Relaxed surfaces of YBa2O3 (P-3m1)

Miller indices refer to the conventional cell with roughly a = 3.6 Å, c = 9.4 Å. A slab's termination, or an adsorbate's site, needn't be the most stable one. Unless it was free, the lattice is the bulk crystal's, which may come from another functional.

A (01-11) slab (16 Ba, 24 O and 8 Y atoms), relaxed in r2SCAN+rVV10:
48
Lattice="7.1943 0 0 -1.7986 10.0406 0 0 0 27.6459" pbc="T T F"
Ba 3.565 1.073 7.381
Ba 3.888 5.905 7.731
Ba 0.167 3.665 8.107
Y 7.101 0.02 8.417
O 1.501 1.405 8.748
O 5.621 1.467 8.784
O 1.881 5.343 9.102
O 5.862 5.412 9.123
Ba 0.395 7.302 9.437
O 5.41 9.704 10.521
O 1.729 9.792 10.59
Y 1.812 1.071 10.967
Y 5.302 1.053 10.966
Ba 1.88 4.627 11.533
Ba 5.401 4.661 11.465
O -0.01 2.495 11.62
O 3.597 2.471 11.627
O 0.026 6.44 12.212
O 3.645 6.305 12.493
Ba 1.866 8.282 12.703
Ba 5.391 8.255 12.746
O 1.786 0.526 13.238
O 5.394 0.509 13.236
Y 0 1.933 13.823
Y 3.597 1.933 13.823
O 5.408 3.341 14.408
O 1.801 3.357 14.41
Ba 3.53 5.625 14.943
Ba 0.004 5.652 14.9
O 1.751 7.602 15.153
O 5.37 7.466 15.434
O 0.01 1.371 16.026
O 3.597 1.395 16.019
Ba 3.515 9.279 16.113
Ba -0.005 9.246 16.181
Y 1.893 2.814 16.68
Y 5.382 2.795 16.679
O 3.667 4.114 17.056
O -0.014 4.202 17.125
Ba 5 6.605 18.209
O -0.466 8.494 18.523
O 3.515 8.564 18.544
O 1.573 2.399 18.861
O 5.693 2.461 18.898
Y 0.093 3.846 19.229
Ba 7.028 0.201 19.539
Ba 1.508 8.002 19.915
Ba 3.63 2.793 20.264

A (01-11) slab with Ba2O beyond the crystal's formula (10 Ba, 13 O and 4 Y atoms), relaxed in r2SCAN+rVV10:
27
Lattice="3.5971 0 0 -1.7986 10.0406 0 0 0 29.3303" pbc="T T F"
Ba 0 2.894 7.107
Ba 0 8.596 8.11
O 1.799 2.676 8.652
O 1.799 9.935 9.742
Y 1.799 1.297 10.349
Ba 1.799 4.755 10.536
O 0 2.619 11.126
O 0 6.334 11.676
Ba 1.799 8.269 11.89
O 1.799 0.583 12.603
Y 0 2.002 13.224
O 1.799 3.382 13.87
Ba 0 5.578 14.113
O 1.799 7.437 14.665
Ba 0 9.295 15.218
O 0 1.45 15.46
Y 1.799 2.831 16.106
O 0 4.25 16.727
Ba 1.799 6.604 17.44
O 0 8.539 17.655
O 1.799 2.214 18.204
Ba 0 0.078 18.794
Y 0 3.536 18.981
O 1.799 4.938 19.588
O 0 2.157 20.679
Ba 0 6.278 21.22
Ba 1.799 1.939 22.224

A (01-11) slab with Ba2O2 beyond the crystal's formula (18 Ba, 26 O and 8 Y atoms), relaxed in r2SCAN+rVV10:
52
Lattice="3.5971 0 0 0 20.0812 0 0 0 29.3303" pbc="T T F"
Ba 0 3.922 7.535
Ba 1.799 18.79 8.082
O 1.799 5.862 8.507
O 1.799 2.807 8.753
Ba 0 7.581 8.869
O 0 19.988 9.601
O 1.799 9.71 10.001
Y 1.799 1.338 10.295
Y 0 11.038 10.446
Ba 0 14.789 10.461
Ba 1.799 4.681 10.844
O 1.799 12.512 10.997
O 0 2.553 11.16
O 0 6.56 11.47
O 1.799 16.184 11.592
Ba 0 18.307 11.846
Ba 1.799 8.293 12.246
O 1.799 0.526 12.598
O 0 10.64 12.624
Y 0 1.932 13.237
Y 1.799 12.08 13.21
O 1.799 3.368 13.822
O 0 13.401 13.871
Ba 1.799 15.624 14.023
Ba 0 5.575 14.198
O 0 17.514 14.499
O 1.799 7.4 14.832
Ba 1.799 19.339 15.132
Ba 0 9.29 15.307
O 0 1.465 15.508
O 1.799 11.513 15.46
Y 1.799 2.901 16.093
Y 0 12.834 16.121
O 0 4.307 16.732
O 1.799 14.273 16.706
Ba 0 16.621 17.084
Ba 1.799 6.607 17.485
O 0 8.73 17.739
O 1.799 18.354 17.86
O 1.799 2.28 18.171
O 0 12.402 18.334
Ba 0 0.152 18.486
Ba 1.799 10.125 18.869
Y 1.799 13.876 18.884
Y 0 3.495 19.035
O 0 15.204 19.33
O 1.799 4.926 19.729
Ba 1.799 17.333 20.461
O 0 2.026 20.577
O 0 19.051 20.823
Ba 0 6.124 21.248
Ba 1.799 0.91 21.795

A (01-11) slab with YO beyond the crystal's formula (14 Ba, 22 O and 8 Y atoms), relaxed in r2SCAN+rVV10:
44
Lattice="7.1943 0 0 -1.7986 10.0406 0 0 0 26.6811" pbc="T T F"
Ba 1.818 7.916 6.854
O 0.16 8.976 8.544
O 3.45 8.979 8.551
Y 0.006 0.017 9.021
Y 3.602 0.309 9.184
Ba 3.556 3.878 9.218
Ba 0.002 3.688 9.303
O 1.761 1.626 9.727
O 5.435 1.632 9.735
O 5.374 5.25 10.331
O 1.799 5.138 10.46
Ba 0.012 7.185 10.574
Ba 3.581 7.241 10.626
O 5.398 9.648 11.198
O 1.8 9.699 11.297
Y 1.783 1.076 11.886
Y 5.412 1.071 11.898
O 0.003 2.392 12.55
O 3.594 2.389 12.552
Ba 5.392 4.612 12.827
Ba 1.795 4.614 12.902
O 0 6.47 13.341
O 3.597 6.47 13.341
Ba 5.399 8.327 13.779
Ba 1.802 8.328 13.854
O 1.796 0.507 14.131
O 5.399 0.51 14.129
Y 0.016 1.824 14.795
Y 3.581 1.829 14.783
O 5.395 3.242 15.384
O 1.796 3.293 15.483
Ba 3.614 5.7 16.055
Ba -0.012 5.755 16.107
O 5.395 7.802 16.221
O 1.82 7.69 16.35
O 3.558 1.267 16.946
O 0.038 1.273 16.954
Ba -0.002 9.252 17.378
Y 5.391 2.59 17.497
Ba 3.638 9.062 17.463
Y 1.792 2.882 17.66
O -0.16 3.964 18.137
O 3.744 3.961 18.13
Ba 5.377 5.024 19.827

A (01-11) slab with YO2 beyond the crystal's formula (8 Ba, 14 O and 5 Y atoms), relaxed in r2SCAN+rVV10:
27
Lattice="3.5971 0 0 -1.7986 10.0406 0 0 0 28.9231" pbc="T T F"
O 0 8.993 8.474
Y 0 0.089 8.776
Ba 0 3.645 8.948
O 1.799 1.684 9.46
O 1.799 5.241 9.874
Ba 0 7.169 10.19
O 1.799 9.664 10.971
Y 1.799 1.017 11.582
O 0 2.38 12.215
Ba 1.799 4.578 12.398
O 0 6.468 12.859
Ba 1.799 8.297 13.438
O 1.799 0.523 13.887
Y 0 1.933 14.462
O 1.799 3.344 15.037
Ba 0 5.61 15.485
O 1.799 7.439 16.064
Ba 0 9.329 16.525
O 0 1.486 16.708
Y 1.799 2.849 17.341
O 0 4.243 17.952
Ba 1.799 6.737 18.733
O 0 8.666 19.049
O 1.799 2.182 19.463
Ba 0 0.221 19.975
Y 0 3.778 20.147
O 1.799 4.914 20.449

A (01-11) slab with Y3O5 beyond the crystal's formula (14 Ba, 26 O and 10 Y atoms), relaxed in r2SCAN+rVV10:
50
Lattice="7.1943 0 0 -1.7986 10.0406 0 0 0 28.9231" pbc="T T F"
Ba 0.3 6.188 8.423
O -0.229 8.719 8.65
Ba 3.846 3.518 8.764
Y 0.087 0.251 8.887
Y 1.613 9.854 9.032
O 5.22 1.221 9.385
O 1.92 1.407 9.42
O 5.546 5.184 9.723
O 2.309 5.333 9.749
Ba 4.042 7.096 10.122
O 5.364 9.847 11.041
O 1.768 9.71 11.204
Y 1.786 1.106 11.647
Y 5.365 1.058 11.599
Ba 1.775 4.669 12.098
O 3.587 2.479 12.242
Ba 5.484 4.59 12.218
O -0.001 2.442 12.28
O 3.614 6.423 12.849
O 0.024 6.299 13.157
Ba 5.455 8.28 13.324
Ba 1.795 8.256 13.415
O 1.802 0.513 13.886
O 5.382 0.518 13.873
Y 0 1.933 14.462
Y 3.597 1.933 14.462
O 5.392 3.353 15.038
O 1.813 3.348 15.05
Ba 3.601 5.651 15.508
Ba -0.059 5.627 15.599
O 5.371 7.607 15.766
O 1.782 7.483 16.074
O 0.001 1.424 16.643
O 3.608 1.387 16.681
Ba -0.088 9.317 16.705
Ba 3.621 9.238 16.825
Y 1.83 2.808 17.324
Y 5.408 2.76 17.276
O 3.628 4.196 17.719
O 0.032 4.059 17.882
Ba 1.354 6.811 18.801
O 3.086 8.574 19.174
O -0.15 8.723 19.2
O 5.274 2.459 19.503
O 1.974 2.645 19.538
Y 3.782 4.053 19.891
Y -0.087 3.616 20.036
Ba 3.349 0.348 20.159
O 5.625 5.188 20.273
Ba 5.095 7.719 20.5

A (01-11) slab with Ba4O4 beyond the crystal's formula (16 Ba, 22 O and 6 Y atoms), relaxed in r2SCAN+rVV10:
44
Lattice="3.5971 0 0 0 20.0812 0 0 0 26.3688" pbc="T T F"
Ba 1.799 14.273 7.359
Ba 0 3.779 7.54
O 0 15.684 8.422
O 1.799 5.725 8.533
O 1.799 2.563 8.639
Ba 0 7.476 8.891
Ba 1.799 17.653 8.974
O 0 19.659 9.881
O 1.799 9.581 10.03
Y 1.799 1.104 10.217
Y 0 10.991 10.365
Ba 1.799 4.527 10.809
Ba 0 14.637 10.888
O 0 2.444 11.041
O 1.799 12.415 10.996
O 1.799 16.623 11.369
O 0 6.489 11.475
Ba 0 18.45 12.231
Ba 1.799 8.267 12.284
O 1.799 0.492 12.61
O 0 10.539 12.62
Y 0 1.933 13.184
Y 1.799 11.974 13.184
O 0 13.408 13.748
O 1.799 3.374 13.759
Ba 0 5.497 14.138
Ba 1.799 15.68 14.085
O 0 17.458 14.893
O 1.799 7.324 14.999
O 0 1.422 15.328
O 1.799 11.532 15.373
Ba 0 9.311 15.481
Ba 1.799 19.42 15.56
Y 0 12.956 16.004
Y 1.799 2.762 16.152
O 1.799 14.366 16.338
O 0 4.288 16.488
Ba 1.799 6.294 17.395
Ba 0 16.471 17.478
O 1.799 1.303 17.729
O 1.799 18.222 17.835
O 0 8.263 17.947
Ba 0 0.087 18.828
Ba 1.799 9.674 19.01
